Relaxed structures from a DFT study of the etch step (*O)Si(CH3)3 + HF(g) + MeOH(g) → (*O)SiF(CH3)2 + CH3OH(g) + CH4(g) (HF replacing CH3, with MeOH as the proton's relay) on α-cristobalite SiO2(101) with 2.4 OSiMe3 and 2.4 OH per nm²

They can include metastable forms and reference structures, such as a clean host or a free molecule. Learned potentials proposed many of the starting structures, and made any amorphous part.

A slab (C11FH45O64Si36), relaxed in r2SCAN+rVV10 with the first 40 atoms held:
157
Lattice="12.8567 0 0 -2.0524 12.6918 0 0 0 27.5" pbc="T T F"
H 7.08 2.814 6
H 3.353 5.987 6
H -0.375 9.16 6
H 8.755 12.333 6
H 1.73 0.184 6.474
H 10.859 3.357 6.474
H 7.132 6.53 6.474
H 3.405 9.703 6.474
O 5.86 1.102 7.332
O 2.133 4.275 7.332
O 11.262 7.448 7.332
O 7.535 10.621 7.332
Si 6.589 2.542 7.355
Si 2.862 5.715 7.355
Si -0.866 8.888 7.355
Si 8.264 12.061 7.355
Si 2.254 0.295 7.843
O 9.267 0.518 7.773
Si 11.383 3.467 7.843
O 5.539 3.691 7.773
Si 7.656 6.64 7.843
O 1.812 6.864 7.773
Si 3.929 9.813 7.843
O 10.941 10.037 7.773
O 0 2.816 7.898
O 9.129 5.989 7.898
O 5.402 9.162 7.898
O 1.675 12.335 7.898
Si 5.232 0.017 8.345
O 2.383 1.84 8.29
Si 1.505 3.19 8.345
O 11.512 5.013 8.29
Si 10.634 6.363 8.345
O 7.785 8.186 8.29
Si 6.907 9.536 8.345
O 4.058 11.358 8.29
O 7.806 2.577 8.414
O 4.078 5.75 8.414
O 0.351 8.923 8.414
O 9.481 12.096 8.414
Si 9.103 1.72 8.838
Si 1.649 8.071 8.837
O 10.408 2.673 8.866
Si 5.376 4.892 8.853
O 6.683 5.844 8.865
O 2.957 9.017 8.866
Si 10.777 11.237 8.851
O -0.773 12.189 8.865
O 5.325 0.621 9.836
O 10.676 6.964 9.847
O 6.935 10.167 9.832
O 1.511 3.8 9.85
O 8.887 1.108 10.31
O 1.418 7.5 10.323
O 10.562 10.661 10.345
O 5.163 4.331 10.352
O 1.905 11.558 11.226
Si 4.723 0.29 11.292
O 0.237 2.024 11.294
Si 0.98 3.46 11.338
O 9.385 5.209 11.309
Si 10.122 6.644 11.328
O 5.694 8.369 11.268
Si 6.394 9.827 11.311
O 3.671 1.457 11.649
Si 9.495 1.241 11.796
O -0.074 4.577 11.847
O 3.521 6.98 11.823
Si 2.046 7.626 11.801
O 9.069 7.79 11.754
Si -1.692 10.762 11.844
O 5.316 10.94 11.773
O 10.962 0.574 11.871
O 7.232 3.781 11.895
Si 5.754 4.427 11.857
O -0.212 10.121 11.879
O 9.636 2.784 12.248
Si 12.46 0.965 12.346
Si 8.744 4.133 12.337
Si 5.015 7.343 12.324
O 2.167 9.158 12.313
Si 1.294 10.521 12.313
O -1.577 12.298 12.343
O 5.879 0.278 12.422
O 2.197 3.468 12.402
O 5.849 5.962 12.372
O 11.32 6.651 12.415
O 7.612 9.874 12.368
O 8.493 0.463 12.787
Si 3.504 2.594 12.785
O 4.785 3.581 12.834
O 1.083 6.8 12.787
Si 8.89 8.994 12.816
O 10.204 9.931 12.841
Si 5.167 12.159 12.831
Si -0.209 5.835 12.857
O 5.023 7.991 13.816
O 1.382 11.138 13.81
O 12.503 1.549 13.86
O 8.679 4.672 13.856
H 4.627 8.863 13.922
H 1.164 12.067 13.942
H 12.23 2.458 14.015
O 3.317 1.836 14.187
H 9.412 5.11 14.302
O 8.616 8.422 14.289
O 5.068 11.588 14.333
O -0.328 5.357 14.396
H 8.128 12.385 14.715
H 2.53 6.062 14.944
H -1.219 8.163 15.011
H 0.501 8.55 14.952
H 6.864 5.968 15.117
H 7.99 10.663 15.073
C 7.752 11.662 15.44
H 7.876 1.643 15.504
F 9.786 6.492 15.527
C -0.266 8.024 15.525
Si 0.179 6.224 15.745
Si 8.602 7.589 15.68
Si 5.928 11.876 15.733
Si 3.402 2.005 15.835
H 5.634 3.068 15.803
H 1.293 3.276 15.849
H 4.366 4.287 15.789
C 2.036 6.095 15.918
C 7.043 6.655 15.945
H 2.71 12.627 15.946
H 6.18 7.317 16.019
C 4.657 3.326 16.219
C 7.668 0.929 16.307
H 1.017 1.597 16.289
C 1.694 2.442 16.429
H 2.419 6.975 16.443
H 8.304 11.814 16.372
H 1.043 12.307 16.413
C 3.91 0.339 16.498
H 2.34 5.217 16.487
H -0.337 8.517 16.499
H 6.643 1.084 16.643
H 5.489 9.605 16.599
H 9.952 9.299 16.822
H 7.113 6.069 16.866
C 5.291 10.621 16.952
H 8.333 1.176 17.14
C 9.086 8.689 17.082
H 4.211 10.72 17.088
C -0.631 5.45 17.229
H 11.147 5.598 17.236
H 4.776 3.465 17.297
H -0.432 4.376 17.258
H 8.267 9.362 17.345
H 1.682 2.725 17.484
H 4.188 0.399 17.553
H 5.764 10.733 17.93
H 9.332 8.099 17.967
H -0.218 5.883 18.144

A slab (C11FH45O64Si36), relaxed in r2SCAN+rVV10 with the first 40 atoms held:
157
Lattice="12.8567 0 0 -2.0524 12.6918 0 0 0 27.5" pbc="T T F"
H 7.08 2.814 6
H 3.353 5.987 6
H -0.375 9.16 6
H 8.755 12.333 6
H 1.73 0.184 6.474
H 10.859 3.357 6.474
H 7.132 6.53 6.474
H 3.405 9.703 6.474
O 5.86 1.102 7.332
O 2.133 4.275 7.332
O 11.262 7.448 7.332
O 7.535 10.621 7.332
Si 6.589 2.542 7.355
Si 2.862 5.715 7.355
Si -0.866 8.888 7.355
Si 8.264 12.061 7.355
Si 2.254 0.295 7.843
O 9.267 0.518 7.773
Si 11.383 3.467 7.843
O 5.539 3.691 7.773
Si 7.656 6.64 7.843
O 1.812 6.864 7.773
Si 3.929 9.813 7.843
O 10.941 10.037 7.773
O 0 2.816 7.898
O 9.129 5.989 7.898
O 5.402 9.162 7.898
O 1.675 12.335 7.898
Si 5.232 0.017 8.345
O 2.383 1.84 8.29
Si 1.505 3.19 8.345
O 11.512 5.013 8.29
Si 10.634 6.363 8.345
O 7.785 8.186 8.29
Si 6.907 9.536 8.345
O 4.058 11.358 8.29
O 7.806 2.577 8.414
O 4.078 5.75 8.414
O 0.351 8.923 8.414
O 9.481 12.096 8.414
Si 9.103 1.72 8.838
Si 1.649 8.071 8.837
O 10.408 2.673 8.866
Si 5.376 4.892 8.853
O 6.683 5.843 8.865
O 2.957 9.017 8.866
Si 10.777 11.237 8.851
O -0.773 12.189 8.865
O 5.327 0.622 9.836
O 1.511 3.801 9.85
O 10.674 6.963 9.848
O 6.936 10.169 9.831
O 8.887 1.107 10.31
O 1.419 7.5 10.323
O 10.564 10.66 10.345
O 5.163 4.329 10.35
O 1.921 11.547 11.222
Si 4.731 0.283 11.291
O 0.247 2.018 11.291
Si 0.987 3.456 11.339
O 9.4 5.202 11.319
Si 10.132 6.64 11.333
O 5.713 8.359 11.268
Si 6.402 9.822 11.312
O 3.673 1.442 11.656
Si 9.5 1.233 11.794
O 3.532 6.98 11.808
Si 2.054 7.621 11.798
O 9.076 7.78 11.768
Si -1.684 10.759 11.842
O 5.319 10.925 11.78
O 10.969 0.57 11.86
O 7.239 3.776 11.881
Si 5.759 4.419 11.854
O -0.068 4.567 11.858
O -0.203 10.12 11.871
Si 12.465 0.961 12.341
O 9.64 2.775 12.251
Si 8.748 4.125 12.339
Si 5.023 7.336 12.32
O 2.172 9.151 12.316
Si 1.302 10.516 12.311
O -1.57 12.294 12.343
O 5.891 0.274 12.418
O 2.209 3.464 12.397
O 5.852 5.952 12.374
O 11.337 6.652 12.412
O 7.625 9.875 12.363
O 8.505 0.448 12.786
Si 3.51 2.586 12.786
O 4.797 3.566 12.832
O 1.1 6.788 12.786
Si 8.898 8.994 12.82
O 10.216 9.926 12.841
Si 5.174 12.151 12.833
Si -0.197 5.831 12.862
O 5.025 7.983 13.812
O 1.388 11.136 13.805
O 12.502 1.546 13.855
O 8.67 4.655 13.858
H 4.628 8.854 13.918
H 1.168 12.065 13.937
H 12.206 2.447 14.01
O 3.317 1.833 14.19
H 9.393 5.108 14.308
O 8.617 8.437 14.298
O 5.07 11.587 14.336
O -0.318 5.363 14.402
H 8.13 12.39 14.747
H 2.539 6.268 15.003
H -1.229 8.171 14.992
H 0.49 8.561 14.952
H 6.827 6.016 15.065
H 7.987 10.665 15.089
H 7.874 1.641 15.51
F 9.784 6.487 15.502
C -0.283 8.037 15.519
C 7.747 11.66 15.462
Si 8.602 7.583 15.675
Si 5.921 11.875 15.742
Si 3.394 2.006 15.838
H 5.626 3.065 15.823
H 1.273 3.265 15.845
H 4.363 4.286 15.774
Si 0.167 6.239 15.754
C 7.042 6.646 15.929
C 2.02 6.131 15.954
H 2.707 12.633 15.958
H 6.189 7.309 16.077
C 4.645 3.331 16.222
C 7.658 0.928 16.31
H 1.011 1.586 16.292
C 1.682 2.437 16.427
H 2.338 5.183 16.387
H 8.29 11.803 16.401
H 1.039 12.308 16.418
C 3.903 0.343 16.506
H -0.366 8.536 16.488
H 6.629 1.083 16.636
H 2.357 6.927 16.626
H 5.466 9.605 16.599
H 7.137 6 16.806
H 9.954 9.273 16.845
C 5.274 10.621 16.955
C 9.086 8.66 17.094
H 4.195 10.727 17.089
H 8.313 1.175 17.15
C -0.65 5.463 17.233
H 11.124 5.576 17.215
H 4.75 3.486 17.299
H -0.418 4.397 17.283
H 8.268 9.328 17.367
H 1.67 2.724 17.482
H 4.176 0.405 17.563
H 5.746 10.726 17.935
H 9.332 8.055 17.97
H -0.272 5.924 18.149

A slab (C11FH45O64Si36), relaxed in r2SCAN+rVV10 with the first 40 atoms held:
157
Lattice="12.8567 0 0 -2.0524 12.6918 0 0 0 27.5" pbc="T T F"
H 7.08 2.814 6
H 3.353 5.987 6
H -0.375 9.16 6
H 8.755 12.333 6
H 1.73 0.184 6.474
H 10.859 3.357 6.474
H 7.132 6.53 6.474
H 3.405 9.703 6.474
O 5.86 1.102 7.332
O 2.133 4.275 7.332
O 11.262 7.448 7.332
O 7.535 10.621 7.332
Si 6.589 2.542 7.355
Si 2.862 5.715 7.355
Si -0.866 8.888 7.355
Si 8.264 12.061 7.355
Si 2.254 0.295 7.843
O 9.267 0.518 7.773
Si 11.383 3.467 7.843
O 5.539 3.691 7.773
Si 7.656 6.64 7.843
O 1.812 6.864 7.773
Si 3.929 9.813 7.843
O 10.941 10.037 7.773
O 0 2.816 7.898
O 9.129 5.989 7.898
O 5.402 9.162 7.898
O 1.675 12.335 7.898
Si 5.232 0.017 8.345
O 2.383 1.84 8.29
Si 1.505 3.19 8.345
O 11.512 5.013 8.29
Si 10.634 6.363 8.345
O 7.785 8.186 8.29
Si 6.907 9.536 8.345
O 4.058 11.358 8.29
O 7.806 2.577 8.414
O 4.078 5.75 8.414
O 0.351 8.923 8.414
O 9.481 12.096 8.414
Si 9.103 1.72 8.838
Si 1.649 8.071 8.837
O 10.408 2.673 8.866
Si 5.376 4.892 8.853
O 6.682 5.843 8.865
O 2.957 9.017 8.866
Si 10.777 11.237 8.852
O -0.773 12.19 8.865
O 5.326 0.624 9.835
O 1.511 3.803 9.849
O 10.675 6.963 9.848
O 6.935 10.168 9.832
O 8.888 1.107 10.31
O 5.163 4.327 10.35
O 1.416 7.499 10.322
O 10.567 10.659 10.345
O 1.926 11.548 11.227
Si 4.734 0.285 11.292
O 0.256 2.018 11.294
Si 0.992 3.457 11.341
O 9.408 5.202 11.326
Si 10.138 6.641 11.335
O 5.72 8.358 11.271
Si 6.406 9.822 11.314
O 3.675 1.443 11.656
Si 9.505 1.231 11.793
O 3.536 6.979 11.795
Si 2.059 7.619 11.794
O 9.082 7.781 11.77
Si -1.679 10.758 11.841
O 5.322 10.924 11.786
O 10.975 0.57 11.854
O 7.245 3.775 11.873
Si 5.764 4.415 11.851
O -0.065 4.565 11.864
O -0.198 10.119 11.872
Si 12.47 0.96 12.34
O 9.644 2.773 12.252
Si 8.752 4.122 12.339
Si 5.025 7.332 12.317
O 2.178 9.148 12.314
Si 1.308 10.513 12.312
O -1.565 12.294 12.342
O 5.898 0.28 12.413
O 2.217 3.469 12.395
O 5.856 5.949 12.372
O 11.346 6.657 12.41
O 7.631 9.877 12.362
O 8.513 0.444 12.787
Si 3.515 2.587 12.786
O 4.806 3.562 12.833
O 1.11 6.785 12.786
Si 8.903 8.996 12.821
O 10.222 9.927 12.842
Si 5.177 12.154 12.834
Si -0.192 5.833 12.863
O 5.016 7.973 13.811
O 1.394 11.127 13.809
O 12.501 1.543 13.855
O 8.665 4.648 13.86
H 4.59 8.83 13.919
H 1.176 12.055 13.947
H 12.213 2.447 14.009
O 3.318 1.836 14.19
H 9.383 5.101 14.315
O 8.622 8.439 14.299
O 5.063 11.597 14.339
O -0.315 5.37 14.406
H 8.132 12.381 14.774
H 0.477 8.567 14.931
H 2.541 6.28 15.011
H -1.242 8.18 15.003
H 6.817 6.028 15.052
H 7.963 10.653 15.09
H 7.828 1.65 15.491
F 9.78 6.481 15.497
C -0.287 8.048 15.514
C 7.733 11.647 15.476
Si 8.601 7.581 15.674
Si 5.909 11.884 15.747
Si 3.386 2.017 15.838
H 5.62 3.073 15.826
H 1.274 3.288 15.829
H 4.358 4.296 15.78
Si 0.166 6.251 15.755
C 7.038 6.648 15.922
C 2.019 6.149 15.961
H 2.694 12.641 15.98
H 6.19 7.314 16.079
C 4.639 3.338 16.225
C 7.659 0.943 16.308
H 0.998 1.611 16.281
C 1.674 2.459 16.416
H 2.337 5.205 16.403
H 8.272 11.769 16.42
H 1.019 12.321 16.415
C 3.884 0.354 16.514
H -0.352 8.554 16.482
H 2.352 6.951 16.628
H 5.455 9.623 16.634
H 6.646 1.094 16.683
H 7.132 5.993 16.792
H 9.945 9.275 16.847
C 5.244 10.644 16.966
H 8.35 1.204 17.114
C 9.087 8.65 17.098
H 4.161 10.742 17.072
C -0.653 5.478 17.235
H 11.121 5.587 17.212
H 4.743 3.49 17.303
H -0.416 4.413 17.29
H 8.264 9.308 17.384
H 1.659 2.749 17.47
H 4.141 0.416 17.575
H 9.346 8.039 17.966
H 5.691 10.773 17.955
H -0.28 5.944 18.151

A slab (C11FH45O64Si36), relaxed in r2SCAN+rVV10 with the first 40 atoms held:
157
Lattice="12.8567 0 0 -2.0524 12.6918 0 0 0 27.5" pbc="T T F"
H 7.08 2.814 6
H 3.353 5.987 6
H -0.375 9.16 6
H 8.755 12.333 6
H 1.73 0.184 6.474
H 10.859 3.357 6.474
H 7.132 6.53 6.474
H 3.405 9.703 6.474
O 5.86 1.102 7.332
O 2.133 4.275 7.332
O 11.262 7.448 7.332
O 7.535 10.621 7.332
Si 6.589 2.542 7.355
Si 2.862 5.715 7.355
Si -0.866 8.888 7.355
Si 8.264 12.061 7.355
Si 2.254 0.295 7.843
O 9.267 0.518 7.773
Si 11.383 3.467 7.843
O 5.539 3.691 7.773
Si 7.656 6.64 7.843
O 1.812 6.864 7.773
Si 3.929 9.813 7.843
O 10.941 10.037 7.773
O 0 2.816 7.898
O 9.129 5.989 7.898
O 5.402 9.162 7.898
O 1.675 12.335 7.898
Si 5.232 0.017 8.345
O 2.383 1.84 8.29
Si 1.505 3.19 8.345
O 11.512 5.013 8.29
Si 10.634 6.363 8.345
O 7.785 8.186 8.29
Si 6.907 9.536 8.345
O 4.058 11.358 8.29
O 7.806 2.577 8.414
O 4.078 5.75 8.414
O 0.351 8.923 8.414
O 9.481 12.096 8.414
Si 9.101 1.722 8.841
Si 1.651 8.068 8.848
Si 10.778 11.238 8.847
O 10.411 2.669 8.866
Si 5.375 4.89 8.851
O 6.681 5.844 8.866
O 2.956 9.019 8.864
O -0.773 12.191 8.866
O 5.288 0.642 9.835
O 1.528 3.808 9.843
O 10.683 6.984 9.834
O 6.935 10.154 9.835
O 8.859 1.153 10.328
O 5.164 4.299 10.34
O 1.462 7.499 10.344
O 10.568 10.653 10.337
Si 4.788 0.262 11.32
O 0.354 1.977 11.293
Si 1.042 3.439 11.338
O 9.466 5.147 11.255
Si 10.169 6.601 11.311
O 5.78 8.327 11.337
Si 6.447 9.797 11.327
O 2.04 11.496 11.255
O 11.011 0.6 11.724
Si 9.529 1.23 11.793
O 3.688 1.339 11.807
O 7.289 3.759 11.823
Si 5.794 4.37 11.829
Si 2.093 7.594 11.831
O 9.074 7.692 11.782
O -0.152 10.142 11.814
Si -1.65 10.732 11.82
O 5.363 10.882 11.817
O -0.038 4.519 11.865
O 3.582 6.977 11.851
Si 12.482 0.939 12.3
O 9.645 2.751 12.344
Si 8.787 4.122 12.314
O 7.709 9.873 12.333
Si 1.343 10.497 12.323
O 6.012 0.302 12.372
O 2.285 3.477 12.366
O 5.895 5.894 12.359
O 11.399 6.649 12.353
Si 5.081 7.292 12.373
O 2.173 9.115 12.375
O -1.584 12.255 12.364
O 8.619 0.369 12.801
Si 3.541 2.574 12.841
O 4.871 3.496 12.825
Si -0.171 5.799 12.848
O 1.149 6.726 12.804
Si 8.947 8.945 12.788
O 10.294 9.834 12.806
Si 5.246 12.128 12.843
O 12.421 1.516 13.813
O 8.827 4.742 13.816
O 1.362 11.141 13.815
O 5.125 7.826 13.897
H 1.061 12.05 13.922
H 12.049 2.391 13.958
H 8.413 5.6 13.954
H 5.126 8.76 14.124
O 3.281 1.968 14.311
O 8.657 8.364 14.27
O 5.093 11.576 14.34
O -0.373 5.318 14.37
H -0.263 8.436 14.833
H 5.638 1.517 14.913
H 7.361 1.879 14.897
H 10.911 7.923 14.943
H 9.093 11.331 15.183
H 0.787 3.519 15.411
H 3.702 4.846 15.427
C 6.561 1.412 15.48
C -0.986 7.902 15.457
Si 8.32 9.062 15.717
F 6.777 9.502 15.655
Si -0.414 6.168 15.806
H 1.984 6.728 15.812
H 10.416 10.319 15.752
Si 4.976 12.33 15.821
Si 3.013 2.507 15.868
H 5.083 3.852 15.875
C 9.368 10.571 15.919
H 0.653 1.861 16.002
H 9.446 0.112 16.096
C 1.198 2.799 16.118
C 4.033 4.049 16.097
H 2.811 11.208 16.247
H 6.468 1.984 16.406
H 10.281 5.164 16.429
H -1.079 8.46 16.392
C 1.289 6.306 16.542
C 6.595 12.416 16.733
H 3.012 0.208 16.759
H 7.82 6.932 16.805
C 3.765 11.289 16.77
C 11.265 5.233 16.899
H 1.696 5.36 16.889
H 4.185 10.282 16.853
H 9.27 11.018 16.909
C 8.451 7.791 17.042
H 4.545 0.986 17.144
C 3.475 1.152 17.054
H 1.021 3.171 17.131
H 11.624 4.214 17.06
H 3.966 4.431 17.118
H 6.906 11.455 17.137
H 9.475 7.438 17.161
H 1.259 6.992 17.394
H 8.532 0.421 17.569
H 3.58 11.658 17.781
H 11.149 5.705 17.877
H 3.088 1.404 18.046
H 8.118 8.196 18
